Relaxed structures from a DFT study of SiH3CH3 adsorbed on Si-terminated CoSi2(111)

They can include metastable forms and reference structures, such as a clean host or a free molecule. Learned potentials proposed many of the starting structures, and made any amorphous part.

A slab (CCo36H6Si73), relaxed in rev-vdW-DF2 with the first 54 atoms held:
116
Lattice="11.3475 0 0 -5.6737 9.8272 0 0 0 30" pbc="T T F"
Si 0 2.184 6
Si 3.783 2.184 6
Si 7.565 2.184 6
Si -1.891 5.46 6
Si 1.891 5.46 6
Si 5.674 5.46 6
Si -3.782 8.735 6
Si 0 8.735 6
Si 3.783 8.735 6
Co 1.891 1.092 6.772
Co 5.674 1.092 6.772
Co 9.456 1.092 6.772
Co 0 4.368 6.772
Co 3.783 4.368 6.772
Co 7.565 4.368 6.772
Co -1.891 7.643 6.772
Co 1.891 7.643 6.772
Co 5.674 7.643 6.772
Si 0 0 7.544
Si 3.783 0 7.544
Si 7.565 0 7.544
Si -1.891 3.276 7.544
Si 1.891 3.276 7.544
Si 5.674 3.276 7.544
Si -3.783 6.552 7.544
Si 0 6.552 7.544
Si 3.783 6.552 7.544
Si 1.891 1.092 9.088
Si 5.674 1.092 9.088
Si 9.456 1.092 9.088
Si 0 4.368 9.088
Si 3.783 4.368 9.088
Si 7.565 4.368 9.088
Si -1.891 7.643 9.088
Si 1.891 7.643 9.088
Si 5.674 7.643 9.088
Co 0 0 9.861
Co 3.783 0 9.861
Co 7.565 0 9.861
Co -1.891 3.276 9.861
Co 1.891 3.276 9.861
Co 5.674 3.276 9.861
Co -3.783 6.552 9.861
Co 0 6.552 9.861
Co 3.783 6.552 9.861
Si 0 2.184 10.633
Si 3.783 2.184 10.633
Si 7.565 2.184 10.633
Si -1.891 5.46 10.633
Si 1.891 5.46 10.633
Si 5.674 5.46 10.633
Si -3.782 8.735 10.633
Si 0 8.735 10.633
Si 3.783 8.735 10.633
Si -1.855 3.255 12.193
Si 1.929 3.256 12.193
Si 5.709 3.255 12.193
Si -3.746 6.53 12.193
Si 0.036 6.53 12.194
Si 3.818 6.529 12.193
Si -5.637 9.806 12.193
Si -1.855 9.806 12.193
Si 1.927 9.805 12.193
Co 0.036 2.166 12.936
Co 3.816 2.165 12.939
Co 7.596 2.165 12.936
Co -1.858 5.44 12.939
Co 1.924 5.441 12.939
Co 5.707 5.439 12.938
Co -3.749 8.716 12.938
Co 0.033 8.715 12.938
Co 3.815 8.714 12.936
Si 1.92 1.075 13.714
Si 5.701 1.075 13.713
Si 9.484 1.076 13.702
Si 0.028 4.352 13.715
Si 3.81 4.351 13.716
Si 7.593 4.351 13.713
Si -1.863 7.627 13.715
Si 1.918 7.627 13.715
Si 5.702 7.626 13.712
Si 0.032 2.168 15.254
Si 3.812 2.167 15.257
Si 7.593 2.167 15.254
Si -1.862 5.442 15.257
Si 1.921 5.443 15.258
Si 5.702 5.441 15.256
Si -3.752 8.717 15.256
Si 0.029 8.718 15.256
Si 3.812 8.716 15.255
Co 1.919 1.075 16.017
Co 5.702 1.076 16.016
Co 9.486 1.077 15.996
Co 0.028 4.351 16.019
Co 3.81 4.352 16.019
Co 7.592 4.351 16.017
Co -1.863 7.627 16.018
Co 1.919 7.628 16.018
Co 5.702 7.625 16.013
Si -1.871 3.26 16.69
Si 1.914 3.262 16.7
Si 5.697 3.262 16.7
Si -3.76 6.538 16.697
Si 0.023 6.539 16.699
Si 3.805 6.54 16.701
Si -5.654 9.811 16.685
Si -1.869 9.814 16.699
Si 1.916 9.816 16.69
H -0.146 2.046 19.125
H 3.96 9.221 19.444
H 8.253 1.371 19.659
Si 9.439 0.656 20.225
C -0.374 1.737 20.156
H 0.5 1.198 20.548
H -0.513 2.647 20.759
H 9.131 0.285 21.639

A slab (CCo36H6Si73), relaxed in rev-vdW-DF2 with the first 54 atoms held:
116
Lattice="11.3475 0 0 -5.6737 9.8272 0 0 0 30" pbc="T T F"
Si 0 2.184 6
Si 3.783 2.184 6
Si 7.565 2.184 6
Si -1.891 5.46 6
Si 1.891 5.46 6
Si 5.674 5.46 6
Si -3.782 8.735 6
Si 0 8.735 6
Si 3.783 8.735 6
Co 1.891 1.092 6.772
Co 5.674 1.092 6.772
Co 9.456 1.092 6.772
Co 0 4.368 6.772
Co 3.783 4.368 6.772
Co 7.565 4.368 6.772
Co -1.891 7.643 6.772
Co 1.891 7.643 6.772
Co 5.674 7.643 6.772
Si 0 0 7.544
Si 3.783 0 7.544
Si 7.565 0 7.544
Si -1.891 3.276 7.544
Si 1.891 3.276 7.544
Si 5.674 3.276 7.544
Si -3.783 6.552 7.544
Si 0 6.552 7.544
Si 3.783 6.552 7.544
Si 1.891 1.092 9.088
Si 5.674 1.092 9.088
Si 9.456 1.092 9.088
Si 0 4.368 9.088
Si 3.783 4.368 9.088
Si 7.565 4.368 9.088
Si -1.891 7.643 9.088
Si 1.891 7.643 9.088
Si 5.674 7.643 9.088
Co 0 0 9.861
Co 3.783 0 9.861
Co 7.565 0 9.861
Co -1.891 3.276 9.861
Co 1.891 3.276 9.861
Co 5.674 3.276 9.861
Co -3.783 6.552 9.861
Co 0 6.552 9.861
Co 3.783 6.552 9.861
Si 0 2.184 10.633
Si 3.783 2.184 10.633
Si 7.565 2.184 10.633
Si -1.891 5.46 10.633
Si 1.891 5.46 10.633
Si 5.674 5.46 10.633
Si -3.782 8.735 10.633
Si 0 8.735 10.633
Si 3.783 8.735 10.633
Si -1.855 3.255 12.193
Si 1.927 3.255 12.194
Si 5.71 3.253 12.193
Si -3.746 6.53 12.193
Si 0.036 6.531 12.193
Si 3.818 6.53 12.193
Si -5.638 9.807 12.193
Si -1.854 9.807 12.193
Si 1.926 9.807 12.193
Co 0.033 2.165 12.938
Co 3.816 2.164 12.938
Co 7.598 2.165 12.939
Co -1.858 5.44 12.938
Co 1.924 5.44 12.938
Co 5.707 5.438 12.936
Co -3.747 8.717 12.936
Co 0.033 8.716 12.939
Co 3.813 8.717 12.936
Si 1.919 1.076 13.713
Si 5.701 1.076 13.716
Si 9.484 1.076 13.714
Si 0.027 4.351 13.715
Si 3.81 4.351 13.713
Si 7.593 4.351 13.714
Si -1.863 7.627 13.714
Si 1.918 7.627 13.714
Si 5.701 7.627 13.702
Si 0.029 2.167 15.257
Si 3.813 2.166 15.256
Si 7.594 2.167 15.257
Si -1.862 5.442 15.256
Si 1.92 5.442 15.256
Si 5.703 5.441 15.255
Si -3.752 8.719 15.255
Si 0.029 8.718 15.257
Si 3.809 8.72 15.254
Co 1.92 1.076 16.016
Co 5.701 1.076 16.019
Co 9.483 1.076 16.018
Co 3.81 4.35 16.016
Co 0.027 4.351 16.018
Co 7.592 4.352 16.017
Co -1.864 7.627 16.017
Co 1.919 7.627 16.018
Co 5.699 7.628 15.996
Si -1.869 3.263 16.699
Si 1.913 3.263 16.698
Si 5.696 3.264 16.7
Si -3.764 6.54 16.689
Si 0.022 6.538 16.699
Si 3.807 6.536 16.688
Si -5.649 9.812 16.688
Si -1.87 9.813 16.7
Si 1.913 9.814 16.7
H 3.96 8.622 19.107
H 5.782 6.171 19.552
H -4.36 8.272 19.569
C 4.263 8.435 20.148
Si 5.89 7.5 20.232
H 3.46 7.863 20.636
H 4.347 9.407 20.655
H 6.278 7.265 21.656

A slab (CCo36H6Si73), relaxed in rev-vdW-DF2 with the first 54 atoms held:
116
Lattice="11.3475 0 0 -5.6737 9.8272 0 0 0 30" pbc="T T F"
Si 0 2.184 6
Si 3.783 2.184 6
Si 7.565 2.184 6
Si -1.891 5.46 6
Si 1.891 5.46 6
Si 5.674 5.46 6
Si -3.782 8.735 6
Si 0 8.735 6
Si 3.783 8.735 6
Co 1.891 1.092 6.772
Co 5.674 1.092 6.772
Co 9.456 1.092 6.772
Co 0 4.368 6.772
Co 3.783 4.368 6.772
Co 7.565 4.368 6.772
Co -1.891 7.643 6.772
Co 1.891 7.643 6.772
Co 5.674 7.643 6.772
Si 0 0 7.544
Si 3.783 0 7.544
Si 7.565 0 7.544
Si -1.891 3.276 7.544
Si 1.891 3.276 7.544
Si 5.674 3.276 7.544
Si -3.783 6.552 7.544
Si 0 6.552 7.544
Si 3.783 6.552 7.544
Si 1.891 1.092 9.088
Si 5.674 1.092 9.088
Si 9.456 1.092 9.088
Si 0 4.368 9.088
Si 3.783 4.368 9.088
Si 7.565 4.368 9.088
Si -1.891 7.643 9.088
Si 1.891 7.643 9.088
Si 5.674 7.643 9.088
Co 0 0 9.861
Co 3.783 0 9.861
Co 7.565 0 9.861
Co -1.891 3.276 9.861
Co 1.891 3.276 9.861
Co 5.674 3.276 9.861
Co -3.783 6.552 9.861
Co 0 6.552 9.861
Co 3.783 6.552 9.861
Si 0 2.184 10.633
Si 3.783 2.184 10.633
Si 7.565 2.184 10.633
Si -1.891 5.46 10.633
Si 1.891 5.46 10.633
Si 5.674 5.46 10.633
Si -3.782 8.735 10.633
Si 0 8.735 10.633
Si 3.783 8.735 10.633
Si -1.856 3.256 12.193
Si 1.927 3.256 12.193
Si 5.711 3.256 12.193
Si -3.747 6.529 12.193
Si 0.036 6.531 12.193
Si 3.819 6.531 12.194
Si -5.638 9.806 12.193
Si -1.855 9.806 12.193
Si 1.928 9.807 12.194
Co 0.032 2.166 12.936
Co 3.817 2.167 12.936
Co 7.599 2.166 12.938
Co -1.858 5.441 12.939
Co 1.925 5.442 12.938
Co 5.707 5.441 12.939
Co -3.75 8.714 12.936
Co 0.033 8.716 12.938
Co 3.816 8.716 12.939
Si 1.919 1.076 13.703
Si 5.702 1.076 13.711
Si 9.484 1.077 13.714
Si 0.028 4.353 13.713
Si 3.81 4.353 13.715
Si 7.593 4.352 13.716
Si -1.863 7.628 13.715
Si 1.919 7.628 13.715
Si 5.701 7.627 13.716
Si 0.028 2.168 15.254
Si 3.813 2.168 15.255
Si 7.595 2.169 15.256
Si -1.863 5.444 15.257
Si 1.921 5.444 15.256
Si 5.702 5.443 15.258
Si -3.754 8.716 15.254
Si 0.03 8.718 15.256
Si 3.812 8.719 15.257
Co 1.918 1.075 15.997
Co 5.703 1.077 16.012
Co 9.483 1.078 16.017
Co 0.028 4.353 16.016
Co 3.809 4.352 16.018
Co 7.592 4.352 16.02
Co -1.864 7.628 16.018
Co 1.919 7.628 16.018
Co 5.702 7.628 16.02
Si -1.868 3.264 16.7
Si 1.912 3.26 16.69
Si 5.694 3.262 16.701
Si -3.76 6.539 16.701
Si 0.023 6.539 16.699
Si 3.804 6.539 16.7
Si -5.651 9.818 16.69
Si -1.868 9.819 16.685
Si 1.913 9.815 16.697
H -3.774 9.083 19.186
H 3.598 1.836 19.385
H 1.224 2.213 19.672
Si 2.406 1.475 20.217
C -3.566 9.448 20.203
H -2.686 8.909 20.583
H -4.426 9.189 20.839
H 2.652 1.951 21.612

A slab (CCo36H6Si73), relaxed in rev-vdW-DF2 with the first 54 atoms held:
116
Lattice="11.3475 0 0 -5.6737 9.8272 0 0 0 30" pbc="T T F"
Si 0 2.184 6
Si 3.783 2.184 6
Si 7.565 2.184 6
Si -1.891 5.46 6
Si 1.891 5.46 6
Si 5.674 5.46 6
Si -3.782 8.735 6
Si 0 8.735 6
Si 3.783 8.735 6
Co 1.891 1.092 6.772
Co 5.674 1.092 6.772
Co 9.456 1.092 6.772
Co 0 4.368 6.772
Co 3.783 4.368 6.772
Co 7.565 4.368 6.772
Co -1.891 7.643 6.772
Co 1.891 7.643 6.772
Co 5.674 7.643 6.772
Si 0 0 7.544
Si 3.783 0 7.544
Si 7.565 0 7.544
Si -1.891 3.276 7.544
Si 1.891 3.276 7.544
Si 5.674 3.276 7.544
Si -3.783 6.552 7.544
Si 0 6.552 7.544
Si 3.783 6.552 7.544
Si 1.891 1.092 9.088
Si 5.674 1.092 9.088
Si 9.456 1.092 9.088
Si 0 4.368 9.088
Si 3.783 4.368 9.088
Si 7.565 4.368 9.088
Si -1.891 7.643 9.088
Si 1.891 7.643 9.088
Si 5.674 7.643 9.088
Co 0 0 9.861
Co 3.783 0 9.861
Co 7.565 0 9.861
Co -1.891 3.276 9.861
Co 1.891 3.276 9.861
Co 5.674 3.276 9.861
Co -3.783 6.552 9.861
Co 0 6.552 9.861
Co 3.783 6.552 9.861
Si 0 2.184 10.633
Si 3.783 2.184 10.633
Si 7.565 2.184 10.633
Si -1.891 5.46 10.633
Si 1.891 5.46 10.633
Si 5.674 5.46 10.633
Si -3.782 8.735 10.633
Si 0 8.735 10.633
Si 3.783 8.735 10.633
Si -1.855 3.255 12.193
Si 1.929 3.255 12.193
Si 5.709 3.255 12.193
Si -3.747 6.532 12.193
Si 0.037 6.532 12.193
Si 3.819 6.529 12.193
Si -5.637 9.806 12.193
Si -1.855 9.806 12.194
Si 1.927 9.806 12.193
Co 0.034 2.165 12.937
Co 3.815 2.165 12.939
Co 7.597 2.165 12.937
Co -1.858 5.442 12.936
Co 1.925 5.441 12.938
Co 5.706 5.441 12.938
Co -3.75 8.717 12.939
Co 0.033 8.717 12.939
Co 3.816 8.714 12.936
Si 1.92 1.076 13.715
Si 5.701 1.076 13.715
Si 9.484 1.075 13.706
Si 0.028 4.352 13.71
Si 3.81 4.351 13.715
Si 7.593 4.352 13.71
Si -1.864 7.628 13.714
Si 1.919 7.627 13.714
Si 5.702 7.627 13.714
Si 0.031 2.166 15.255
Si 3.812 2.167 15.258
Si 7.592 2.166 15.255
Si -1.862 5.446 15.254
Si 1.921 5.443 15.256
Si 5.702 5.443 15.256
Si -3.753 8.719 15.258
Si 0.029 8.719 15.258
Si 3.812 8.715 15.254
Co 1.919 1.076 16.019
Co 5.702 1.077 16.019
Co 9.484 1.072 16.003
Co 0.027 4.353 16.01
Co 3.81 4.351 16.019
Co 7.593 4.353 16.01
Co -1.863 7.628 16.018
Co 1.919 7.628 16.018
Co 5.702 7.627 16.018
Si -1.869 3.257 16.674
Si 1.911 3.264 16.7
Si 5.698 3.264 16.7
Si -3.761 6.538 16.697
Si 0.023 6.538 16.696
Si 3.805 6.539 16.698
Si -5.654 9.816 16.697
Si -1.869 9.814 16.699
Si 1.916 9.816 16.697
H -1.839 5.414 19.139
H -0.611 2.64 19.661
H 8.316 2.635 19.674
C -1.825 5.093 20.192
Si -1.819 3.22 20.327
H -2.711 5.518 20.686
H -0.93 5.523 20.664
H 9.537 2.796 21.76

A slab (CCo36H6Si73), relaxed in rev-vdW-DF2 with the first 54 atoms held:
116
Lattice="11.3475 0 0 -5.6737 9.8272 0 0 0 30" pbc="T T F"
Si 0 2.184 6
Si 3.783 2.184 6
Si 7.565 2.184 6
Si -1.891 5.46 6
Si 1.891 5.46 6
Si 5.674 5.46 6
Si -3.782 8.735 6
Si 0 8.735 6
Si 3.783 8.735 6
Co 1.891 1.092 6.772
Co 5.674 1.092 6.772
Co 9.456 1.092 6.772
Co 0 4.368 6.772
Co 3.783 4.368 6.772
Co 7.565 4.368 6.772
Co -1.891 7.643 6.772
Co 1.891 7.643 6.772
Co 5.674 7.643 6.772
Si 0 0 7.544
Si 3.783 0 7.544
Si 7.565 0 7.544
Si -1.891 3.276 7.544
Si 1.891 3.276 7.544
Si 5.674 3.276 7.544
Si -3.783 6.552 7.544
Si 0 6.552 7.544
Si 3.783 6.552 7.544
Si 1.891 1.092 9.088
Si 5.674 1.092 9.088
Si 9.456 1.092 9.088
Si 0 4.368 9.088
Si 3.783 4.368 9.088
Si 7.565 4.368 9.088
Si -1.891 7.643 9.088
Si 1.891 7.643 9.088
Si 5.674 7.643 9.088
Co 0 0 9.861
Co 3.783 0 9.861
Co 7.565 0 9.861
Co -1.891 3.276 9.861
Co 1.891 3.276 9.861
Co 5.674 3.276 9.861
Co -3.783 6.552 9.861
Co 0 6.552 9.861
Co 3.783 6.552 9.861
Si 0 2.184 10.633
Si 3.783 2.184 10.633
Si 7.565 2.184 10.633
Si -1.891 5.46 10.633
Si 1.891 5.46 10.633
Si 5.674 5.46 10.633
Si -3.782 8.735 10.633
Si 0 8.735 10.633
Si 3.783 8.735 10.633
Si -1.855 3.255 12.194
Si 1.928 3.253 12.193
Si 5.71 3.255 12.193
Si -3.746 6.531 12.193
Si 0.035 6.53 12.193
Si 3.819 6.53 12.193
Si -5.636 9.807 12.193
Si -1.857 9.807 12.193
Si 1.927 9.807 12.193
Co 0.033 2.165 12.938
Co 3.815 2.165 12.939
Co 7.598 2.166 12.938
Co -1.859 5.44 12.938
Co 1.924 5.438 12.936
Co 5.707 5.44 12.938
Co -3.75 8.716 12.939
Co 0.03 8.718 12.935
Co 3.817 8.717 12.936
Si 1.919 1.076 13.716
Si 5.701 1.077 13.714
Si 9.484 1.077 13.713
Si 0.027 4.351 13.713
Si 3.811 4.352 13.714
Si 7.593 4.352 13.715
Si -1.864 7.627 13.714
Si 1.919 7.628 13.702
Si 5.702 7.627 13.714
Si 0.03 2.167 15.256
Si 3.811 2.167 15.257
Si 7.594 2.168 15.256
Si -1.863 5.443 15.257
Si 1.92 5.441 15.255
Si 5.703 5.442 15.256
Si -3.754 8.719 15.257
Si 0.026 8.72 15.253
Si 3.813 8.719 15.255
Co 1.918 1.076 16.019
Co 5.701 1.076 16.017
Co 9.485 1.077 16.015
Co 0.027 4.35 16.016
Co 3.81 4.352 16.017
Co 7.592 4.352 16.018
Co -1.864 7.628 16.018
Co 1.916 7.628 15.996
Co 5.7 7.628 16.017
Si -1.87 3.263 16.697
Si 1.913 3.264 16.7
Si 5.695 3.263 16.699
Si -3.761 6.539 16.699
Si 0.025 6.537 16.689
Si 3.801 6.54 16.69
Si -5.653 9.814 16.7
Si -1.87 9.815 16.7
Si 1.916 9.813 16.687
H 0.15 8.639 19.104
H 3.204 8.412 19.518
H 2.061 6.279 19.612
C 0.487 8.52 20.145
Si 2.143 7.638 20.235
H 0.555 9.522 20.595
H -0.285 7.954 20.687
H 2.565 7.475 21.659
